Cubic Cr4NiGaS8 from first principles

The starting structure is a guess, made by putting other elements into another crystal's structure, and relaxing or resizing it with learned potentials.

Method
PBEsol: plane-wave DFT (our DFT code), gave the structure
MACE-MPA-0: machine-learned potential, relaxed for itself

Computing times, on virtual CPUs of a shared AMD EPYC server
Method | k-points | One run
PBEsol (our DFT code) | 6×6×6 | 80 s on 1 CPU
TM (VASP) | 6×6×6 | not given
r2SCAN (our DFT code) | 6×6×6 | 76 s on 1 CPU
MACE-MPA-0 | n/a | under 1 s on 1 CPU
PBEsol+DMFT (w2dynamics) | 6×6×6 | not given
One run is the wall time to compute the 14-atom cell from scratch, at fixed geometry with those k-points, plus any analysis of its bands, orbitals and charges, which differs between methods. DMFT's k-points and times are for primitive cells, which can have fewer atoms, and one run covers its bands and all the iterations of its loop.

The formation energy's elemental references include the S8 molecule. Bulk Cr4NiGaS8 was computed with parallel spins. At its relaxed geometry under PBEsol, one antiparallel start ends within 15 meV per magnetic atom, so the true order is left open. A review of the runs doubts the band gap, spin moment per atom and formation energy from r2SCAN (our DFT code), as the run may have ended in a false, metastable or unconverged electronic or spin state.

Structure
data_Cr4NiGaS8
_symmetry_space_group_name_H-M 'F-43m'
_symmetry_Int_Tables_number 216
_cell_length_a 9.722
_cell_length_b 9.722
_cell_length_c 9.722
_cell_angle_alpha 90
_cell_angle_beta 90
_cell_angle_gamma 90
loop_
_atom_site_label
_atom_site_fract_x
_atom_site_fract_y
_atom_site_fract_z
S1 0.1142 0.1142 0.3858
S2 0.1292 0.1292 0.8708
Cr1 0.1306 0.1306 0.6306
Ni1 0 0 0
Ga1 0.25 0.25 0.25

Properties
Property | Method and value
Formation energy (eV/atom) | PBEsol gives −0.711, MACE-MPA-0 gives −0.675
Spin moment per atom (μB) | PBEsol gives 0.76
Volume per atom (Å³) | PBEsol gives 16.41, MACE-MPA-0 gives 17.49
Bulk modulus (GPa) | PBEsol gives 96, MACE-MPA-0 gives 71

It has no band gap in PBEsol, and the states at the Fermi level are mainly Cr d, S p and Ni d. r2SCAN in our DFT code disagrees on the formation energy, giving −0.971 eV/atom. The hybrid HSE06 in our DFT code has no result, as its electronic state failed the program's own checks. The hybrid HSE06 in the program VASP has no result, as it failed a test of convergence. Dynamical mean-field theory (PBEsol+DMFT in w2dynamics; U = 4.5 eV and J = 0.7 eV on Cr d; U = 8.5 eV and J = 0.93 eV on Ni d; a static U of 3 eV on S p) describes the paramagnet at 600 K. Such results depend on U and J, and some true Mott insulators stay metals. The paramagnet is a bad metal, in which d electrons of Cr and Ni scatter too strongly to form quasiparticles, so it has no mass enhancement. It has unscreened d moments of up to 3.0 μB.

Stability
At 0 K, PBEsol finds no imaginary vibration at the zone centre, though r2SCAN in our DFT code finds it unstable, with imaginary vibration at the zone centre (down to 264i cm⁻¹).